Relaxed structures from a DFT study of the Si vacancy at the 30° Shockley partial in Si (Fd-3m)

They can include metastable forms and reference structures, such as a clean host or a free molecule. Learned potentials proposed many of the starting structures, and made any amorphous part.

The defect in the perfect supercell (Si575, charge -1, net moment 1 μB), relaxed in r2SCAN:
575
Lattice="20.0042 -18.8602 0 20.0042 18.8602 0 0 0 15.3993" pbc="T T T"
Si 19.996 -16.507 -0.001
Si 22.221 -15.716 0
Si 15.562 -13.356 -0.001
Si 22.235 -13.355 0
Si 17.785 -12.571 -0.001
Si 24.461 -12.564 0
Si 11.112 -10.214 0
Si 17.793 -10.213 -0.001
Si 24.483 -10.201 -0.001
Si 13.337 -9.429 0
Si 20.018 -9.428 -0.001
Si 13.34 -7.072 0
Si 8.883 -6.289 0.001
Si 15.567 -6.287 0
Si 28.92 -3.971 0.01
Si 8.883 -3.932 0.001
Si 15.563 -3.93 0.001
Si 4.428 -3.148 -0.001
Si 11.108 -3.147 0.001
Si 17.787 -3.145 0
Si 31.1 -3.114 0.005
Si 4.432 -0.791 0
Si 11.108 -0.79 0.001
Si 17.782 -0.787 0
Si 24.458 -0.793 -0.001
Si 31.113 -0.767 0.006
Si 6.657 -0.006 0.001
Si 13.332 -0.002 0.001
Si 20.006 -0.002 0
Si 33.332 0.005 0
Si 6.66 2.352 0.001
Si 13.329 2.356 0.001
Si 20 2.357 0
Si 26.672 2.353 -0.001
Si 33.339 2.361 -0.001
Si 8.883 3.136 0.002
Si 15.55 3.146 0
Si 22.223 3.142 0
Si 28.891 3.148 0
Si 35.56 3.146 -0.001
Si 8.884 5.493 0.004
Si 22.218 5.5 0
Si 28.891 5.505 0
Si 11.101 6.282 0.005
Si 17.766 6.289 -0.001
Si 24.442 6.286 -0.001
Si 31.115 6.289 0
Si 11.096 8.643 0.004
Si 24.438 8.644 -0.001
Si 26.663 9.43 0
Si 26.66 11.787 0
Si 18.889 -15.716 1.925
Si 18.897 -13.357 1.924
Si 25.561 -13.361 1.926
Si 14.448 -12.571 1.924
Si 21.121 -12.57 1.924
Si 14.452 -10.214 1.924
Si 21.133 -10.21 1.923
Si 27.793 -10.216 1.926
Si 9.998 -9.429 1.925
Si 16.678 -9.429 1.924
Si 23.36 -9.425 1.92
Si 30.007 -9.415 1.933
Si 9.998 -7.072 1.926
Si 16.686 -7.071 1.923
Si 23.413 -7.068 1.902
Si 30 -7.053 1.944
Si 12.225 -6.288 1.926
Si 18.914 -6.287 1.92
Si 25.667 -6.298 1.87
Si 32.219 -6.296 1.937
Si 5.543 -3.932 1.924
Si 12.223 -3.931 1.926
Si 18.903 -3.929 1.924
Si 25.582 -3.941 1.921
Si 32.211 -3.933 1.921
Si 27.797 -3.153 1.916
Si 7.768 -3.148 1.925
Si 14.448 -3.146 1.926
Si 21.128 -3.147 1.922
Si 34.43 -3.146 1.924
Si 1.094 -0.792 1.923
Si 7.77 -0.791 1.926
Si 14.445 -0.788 1.926
Si 21.119 -0.788 1.924
Si 27.786 -0.793 1.924
Si 34.441 -0.788 1.925
Si 3.319 -0.005 1.924
Si 9.995 -0.006 1.926
Si 16.669 -0.001 1.926
Si 23.343 -0.004 1.923
Si 30 0.01 1.929
Si 36.662 -0.001 1.925
Si 3.326 2.354 1.925
Si 9.996 2.352 1.927
Si 16.664 2.357 1.925
Si 23.336 2.355 1.925
Si 30.001 2.365 1.927
Si 36.67 2.357 1.924
Si 5.55 3.141 1.926
Si 12.218 3.138 1.927
Si 18.887 3.143 1.925
Si 25.558 3.142 1.923
Si 32.226 3.146 1.924
Si 12.216 5.495 1.927
Si 18.881 5.502 1.923
Si 25.555 5.501 1.924
Si 32.228 5.503 1.924
Si 7.778 6.286 1.928
Si 14.432 6.295 1.921
Si 21.105 6.286 1.924
Si 27.777 6.29 1.925
Si 21.098 8.644 1.922
Si 27.776 8.647 1.925
Si 14.419 8.657 1.913
Si 16.641 9.434 1.92
Si 23.322 9.429 1.923
Si 16.58 11.79 1.883
Si 23.316 11.787 1.921
Si 18.825 12.567 1.904
Si 25.543 12.571 1.923
Si 18.86 14.924 1.916
Si 21.088 15.71 1.921
Si 19.999 -16.504 3.85
Si 15.561 -13.357 3.849
Si 17.785 -12.571 3.849
Si 11.113 -10.213 3.85
Si 17.792 -10.212 3.849
Si 13.339 -9.429 3.85
Si 20.017 -9.428 3.847
Si 26.68 -9.43 3.849
Si 20.037 -7.07 3.841
Si 22.27 -6.289 3.831
Si 22.24 -3.932 3.848
Si 35.547 -3.93 3.847
Si 24.462 -3.152 3.844
Si 4.427 -3.148 3.848
Si 17.789 -3.145 3.85
Si 31.113 -3.141 3.848
Si 4.432 -0.79 3.849
Si 24.454 -0.792 3.847
Si 37.775 -0.787 3.849
Si 26.674 0 3.847
Si 33.333 0.002 3.85
Si 39.997 -0.002 3.85
Si 26.669 2.358 3.85
Si 33.337 2.36 3.85
Si 15.552 3.145 3.849
Si 35.56 3.146 3.849
Si 15.546 5.504 3.846
Si 17.768 6.289 3.848
Si 24.441 6.287 3.849
Si 31.116 6.29 3.85
Si 17.761 8.648 3.844
Si 24.436 8.645 3.85
Si 19.984 9.43 3.847
Si 26.661 9.431 3.85
Si 19.962 11.788 3.833
Si 22.193 12.57 3.841
Si 22.205 14.927 3.846
Si 17.764 15.715 3.849
Si 22.222 -15.718 3.85
Si 22.228 -13.359 3.85
Si 24.45 -12.573 3.851
Si 24.458 -10.215 3.85
Si 13.344 -7.072 3.851
Si 26.683 -7.072 3.851
Si 8.88 -6.289 3.851
Si 15.572 -6.288 3.851
Si 28.896 -6.286 3.863
Si 8.882 -3.932 3.851
Si 15.564 -3.93 3.85
Si 28.892 -3.929 3.852
Si 11.108 -3.148 3.851
Si 11.108 -0.79 3.851
Si 17.783 -0.787 3.851
Si 31.111 -0.783 3.85
Si 6.657 -0.005 3.85
Si 13.332 -0.005 3.851
Si 20.007 -0.002 3.85
Si 6.661 2.353 3.85
Si 13.331 2.353 3.852
Si 20 2.357 3.85
Si 8.884 3.139 3.851
Si 22.223 3.141 3.85
Si 28.89 3.15 3.851
Si 8.888 5.497 3.852
Si 22.217 5.501 3.85
Si 28.89 5.506 3.851
Si 11.109 6.285 3.852
Si 11.108 8.643 3.85
Si 13.328 9.432 3.852
Si 13.333 11.79 3.853
Si 26.656 11.788 3.851
Si 15.546 12.572 3.851
Si 18.889 -15.716 5.775
Si 18.895 -13.358 5.775
Si 25.56 -13.361 5.776
Si 14.449 -12.57 5.775
Si 21.117 -12.572 5.775
Si 14.454 -10.213 5.775
Si 21.125 -10.214 5.775
Si 27.786 -10.217 5.776
Si 9.998 -9.429 5.775
Si 16.68 -9.428 5.775
Si 23.348 -9.43 5.776
Si 9.998 -7.072 5.775
Si 16.694 -7.07 5.775
Si 23.351 -7.071 5.776
Si 30.007 -7.072 5.775
Si 12.226 -6.288 5.775
Si 18.927 -6.288 5.776
Si 25.568 -6.288 5.776
Si 32.225 -6.285 5.774
Si 5.539 -3.932 5.775
Si 12.224 -3.931 5.775
Si 18.903 -3.93 5.776
Si 25.566 -3.931 5.775
Si 32.22 -3.927 5.774
Si 7.766 -3.148 5.775
Si 14.449 -3.147 5.776
Si 21.127 -3.149 5.776
Si 27.786 -3.14 5.775
Si 34.441 -3.143 5.774
Si 1.1 -0.788 5.775
Si 7.769 -0.79 5.776
Si 14.447 -0.79 5.776
Si 21.12 -0.79 5.775
Si 27.781 -0.783 5.775
Si 34.444 -0.785 5.774
Si 3.323 -0.003 5.775
Si 9.994 -0.005 5.776
Si 16.669 0 5.776
Si 23.343 -0.007 5.775
Si 30.003 0.004 5.774
Si 36.666 0 5.775
Si 3.328 2.355 5.775
Si 9.996 2.352 5.776
Si 16.664 2.359 5.776
Si 23.336 2.353 5.775
Si 30.002 2.362 5.774
Si 36.67 2.358 5.775
Si 5.551 3.141 5.776
Si 12.219 3.139 5.776
Si 18.887 3.145 5.775
Si 25.557 3.144 5.775
Si 32.226 3.147 5.774
Si 12.219 5.496 5.776
Si 18.88 5.504 5.775
Si 25.553 5.502 5.775
Si 32.229 5.505 5.774
Si 7.778 6.285 5.776
Si 14.44 6.286 5.775
Si 21.104 6.288 5.775
Si 27.776 6.291 5.774
Si 14.437 8.644 5.775
Si 21.097 8.647 5.775
Si 27.776 8.648 5.775
Si 10.002 9.43 5.776
Si 16.658 9.43 5.775
Si 23.321 9.43 5.775
Si 16.661 11.787 5.774
Si 23.304 11.787 5.775
Si 18.878 12.571 5.775
Si 25.535 12.571 5.775
Si 18.876 14.929 5.775
Si 21.099 15.714 5.775
Si 19.999 -16.503 7.7
Si 22.222 -15.717 7.701
Si 15.561 -13.356 7.7
Si 22.228 -13.359 7.701
Si 17.785 -12.57 7.701
Si 24.451 -12.573 7.701
Si 11.113 -10.213 7.7
Si 17.792 -10.212 7.702
Si 24.459 -10.215 7.702
Si 13.339 -9.429 7.7
Si 20.018 -9.427 7.704
Si 26.68 -9.43 7.703
Si 13.344 -7.072 7.7
Si 20.038 -7.07 7.711
Si 26.684 -7.072 7.702
Si 8.88 -6.289 7.699
Si 15.572 -6.288 7.7
Si 22.272 -6.289 7.721
Si 28.897 -6.286 7.688
Si 8.882 -3.932 7.7
Si 15.564 -3.93 7.701
Si 22.24 -3.932 7.704
Si 28.893 -3.929 7.698
Si 35.547 -3.93 7.702
Si 24.463 -3.153 7.707
Si 4.427 -3.148 7.702
Si 11.108 -3.147 7.7
Si 17.789 -3.145 7.701
Si 31.113 -3.141 7.7
Si 4.433 -0.79 7.702
Si 11.108 -0.79 7.7
Si 17.783 -0.787 7.701
Si 24.454 -0.793 7.703
Si 31.111 -0.783 7.699
Si 37.775 -0.787 7.7
Si 6.657 -0.004 7.701
Si 13.332 -0.005 7.7
Si 20.007 -0.002 7.701
Si 26.674 0 7.703
Si 33.334 0.002 7.699
Si 39.998 -0.002 7.7
Si 6.661 2.354 7.701
Si 13.331 2.353 7.7
Si 20 2.357 7.7
Si 26.669 2.358 7.7
Si 33.337 2.36 7.699
Si 8.884 3.139 7.701
Si 15.552 3.145 7.702
Si 22.223 3.142 7.7
Si 35.56 3.146 7.7
Si 28.89 3.15 7.698
Si 8.888 5.497 7.701
Si 15.546 5.504 7.705
Si 22.217 5.501 7.7
Si 28.89 5.506 7.698
Si 11.11 6.285 7.7
Si 17.769 6.289 7.703
Si 24.441 6.287 7.7
Si 31.116 6.29 7.699
Si 11.108 8.643 7.701
Si 17.761 8.648 7.706
Si 24.436 8.645 7.7
Si 13.328 9.432 7.699
Si 19.984 9.43 7.704
Si 26.661 9.431 7.7
Si 13.334 11.79 7.694
Si 19.963 11.788 7.716
Si 26.656 11.788 7.699
Si 15.547 12.572 7.698
Si 22.193 12.57 7.709
Si 22.205 14.928 7.704
Si 17.765 15.715 7.701
Si 18.889 -15.715 9.626
Si 18.898 -13.356 9.626
Si 25.561 -13.361 9.626
Si 14.448 -12.571 9.625
Si 21.122 -12.569 9.627
Si 14.452 -10.213 9.625
Si 21.133 -10.21 9.628
Si 27.794 -10.215 9.627
Si 9.998 -9.429 9.624
Si 16.678 -9.429 9.626
Si 23.36 -9.425 9.632
Si 30.008 -9.415 9.619
Si 9.998 -7.072 9.624
Si 16.686 -7.071 9.628
Si 30.003 -7.053 9.606
Si 12.225 -6.288 9.624
Si 18.914 -6.287 9.631
Si 32.222 -6.296 9.61
Si 5.543 -3.932 9.626
Si 12.223 -3.931 9.625
Si 18.903 -3.929 9.627
Si 25.583 -3.941 9.63
Si 32.212 -3.933 9.628
Si 27.797 -3.152 9.633
Si 7.768 -3.148 9.625
Si 14.448 -3.146 9.626
Si 21.128 -3.147 9.63
Si 34.43 -3.146 9.625
Si 1.094 -0.792 9.628
Si 7.771 -0.791 9.626
Si 14.445 -0.788 9.626
Si 21.119 -0.788 9.627
Si 27.786 -0.792 9.626
Si 34.441 -0.787 9.624
Si 3.319 -0.005 9.627
Si 9.995 -0.005 9.625
Si 16.669 -0.001 9.626
Si 23.343 -0.004 9.628
Si 30 0.01 9.62
Si 36.663 -0.001 9.625
Si 3.327 2.354 9.626
Si 9.996 2.352 9.625
Si 16.664 2.358 9.627
Si 23.336 2.355 9.626
Si 30.001 2.365 9.621
Si 36.67 2.358 9.625
Si 5.55 3.141 9.626
Si 12.218 3.138 9.625
Si 18.887 3.143 9.626
Si 25.558 3.142 9.626
Si 32.226 3.146 9.624
Si 12.216 5.495 9.625
Si 18.881 5.502 9.627
Si 25.555 5.501 9.625
Si 32.228 5.504 9.624
Si 7.778 6.287 9.624
Si 14.432 6.295 9.63
Si 21.105 6.286 9.626
Si 27.778 6.29 9.624
Si 21.098 8.645 9.628
Si 27.776 8.647 9.624
Si 14.42 8.656 9.637
Si 16.642 9.434 9.63
Si 23.323 9.429 9.626
Si 23.316 11.787 9.629
Si 18.826 12.567 9.645
Si 25.543 12.571 9.626
Si 18.86 14.925 9.633
Si 21.088 15.71 9.629
Si 23.416 -7.068 9.651
Si 25.671 -6.298 9.684
Si 16.581 11.79 9.666
Si 11.112 -10.214 11.549
Si 13.337 -9.429 11.55
Si 13.34 -7.072 11.55
Si 8.883 -6.289 11.55
Si 28.921 -3.968 11.541
Si 31.101 -3.112 11.543
Si 31.113 -0.765 11.543
Si 33.333 0.005 11.549
Si 8.883 3.137 11.55
Si 28.891 3.148 11.549
Si 8.884 5.494 11.549
Si 28.891 5.505 11.549
Si 11.101 6.283 11.548
Si 31.115 6.289 11.549
Si 11.096 8.645 11.549
Si 26.663 9.43 11.55
Si 19.997 -16.507 11.551
Si 22.222 -15.716 11.551
Si 15.562 -13.356 11.55
Si 22.235 -13.355 11.551
Si 17.785 -12.571 11.551
Si 24.461 -12.563 11.552
Si 17.793 -10.213 11.551
Si 24.483 -10.2 11.553
Si 20.019 -9.427 11.552
Si 26.714 -9.407 11.559
Si 20.038 -7.07 11.554
Si 26.899 -7.051 11.61
Si 15.567 -6.287 11.551
Si 22.272 -6.289 11.56
Si 35.508 -3.951 11.56
Si 8.883 -3.932 11.55
Si 15.563 -3.93 11.551
Si 22.248 -3.931 11.553
Si 24.473 -3.152 11.556
Si 4.428 -3.148 11.551
Si 11.108 -3.147 11.55
Si 17.787 -3.145 11.551
Si 4.433 -0.791 11.551
Si 11.108 -0.79 11.55
Si 17.782 -0.787 11.551
Si 24.458 -0.793 11.551
Si 37.761 -0.798 11.552
Si 6.657 -0.006 11.551
Si 13.332 -0.002 11.551
Si 20.006 -0.002 11.551
Si 26.68 -0.006 11.553
Si 39.988 -0.007 11.552
Si 6.66 2.352 11.55
Si 13.329 2.356 11.551
Si 20 2.357 11.551
Si 26.672 2.353 11.551
Si 33.339 2.362 11.55
Si 15.55 3.146 11.551
Si 22.223 3.142 11.55
Si 35.56 3.146 11.55
Si 15.543 5.505 11.553
Si 22.218 5.5 11.55
Si 17.766 6.289 11.551
Si 24.442 6.286 11.55
Si 17.755 8.648 11.555
Si 24.438 8.644 11.55
Si 19.98 9.429 11.552
Si 13.296 9.46 11.553
Si 19.964 11.787 11.556
Si 26.66 11.787 11.55
Si 15.393 12.555 11.592
Si 22.195 12.57 11.552
Si 22.206 14.927 11.552
Si 17.736 15.702 11.556
Si 29.232 -6.316 11.69
Si 13.093 11.814 11.662
Si 18.879 -15.727 13.475
Si 18.894 -13.364 13.475
Si 25.564 -13.361 13.476
Si 14.448 -12.57 13.474
Si 21.119 -12.574 13.475
Si 14.452 -10.213 13.475
Si 21.134 -10.213 13.475
Si 27.808 -10.216 13.476
Si 9.998 -9.43 13.474
Si 16.677 -9.428 13.475
Si 23.362 -9.426 13.476
Si 9.998 -7.073 13.475
Si 16.685 -7.071 13.475
Si 23.414 -7.069 13.475
Si 31.484 -6.367 13.468
Si 12.224 -6.288 13.475
Si 18.914 -6.287 13.475
Si 25.665 -6.297 13.476
Si 32.09 -4.017 13.473
Si 5.543 -3.932 13.475
Si 12.223 -3.931 13.475
Si 18.904 -3.929 13.475
Si 25.599 -3.939 13.475
Si 27.824 -3.168 13.475
Si 34.349 -3.213 13.474
Si 7.769 -3.148 13.475
Si 14.448 -3.146 13.475
Si 21.128 -3.146 13.475
Si 1.094 -0.792 13.475
Si 7.771 -0.79 13.475
Si 14.445 -0.788 13.475
Si 21.12 -0.788 13.475
Si 27.793 -0.805 13.475
Si 34.402 -0.833 13.474
Si 3.319 -0.005 13.475
Si 9.995 -0.004 13.475
Si 16.668 0 13.475
Si 23.344 -0.004 13.475
Si 30.005 0.008 13.474
Si 36.633 -0.029 13.474
Si 36.657 2.339 13.474
Si 3.327 2.354 13.475
Si 9.995 2.353 13.476
Si 16.663 2.358 13.475
Si 23.337 2.354 13.475
Si 30.002 2.363 13.474
Si 5.55 3.14 13.476
Si 12.216 3.144 13.476
Si 18.887 3.144 13.475
Si 25.559 3.142 13.474
Si 32.226 3.148 13.474
Si 12.211 5.504 13.476
Si 18.881 5.502 13.475
Si 25.555 5.5 13.474
Si 32.228 5.505 13.474
Si 7.785 6.282 13.476
Si 14.43 6.298 13.475
Si 21.104 6.286 13.475
Si 27.778 6.289 13.474
Si 21.098 8.644 13.475
Si 27.777 8.646 13.474
Si 14.406 8.657 13.475
Si 10.016 9.42 13.476
Si 16.632 9.434 13.475
Si 23.323 9.429 13.475
Si 16.591 11.792 13.474
Si 23.316 11.786 13.475
Si 18.831 12.568 13.475
Si 25.543 12.571 13.475
Si 18.862 14.924 13.474
Si 21.089 15.71 13.475
Si 26.894 -7.05 15.345
Si 29.224 -6.32 15.259
Si 13.088 11.813 15.282
Si 26.712 -9.407 15.393
Si 20.038 -7.07 15.396
Si 22.272 -6.289 15.391
Si 35.508 -3.951 15.388
Si 22.248 -3.931 15.397
Si 24.473 -3.152 15.394
Si 37.761 -0.799 15.396
Si 26.68 -0.006 15.396
Si 39.987 -0.007 15.398
Si 15.543 5.505 15.398
Si 17.755 8.648 15.395
Si 19.98 9.429 15.398
Si 13.295 9.46 15.396
Si 19.964 11.787 15.393
Si 15.391 12.555 15.355
Si 22.195 12.57 15.397
Si 22.206 14.927 15.398
Si 17.735 15.701 15.393
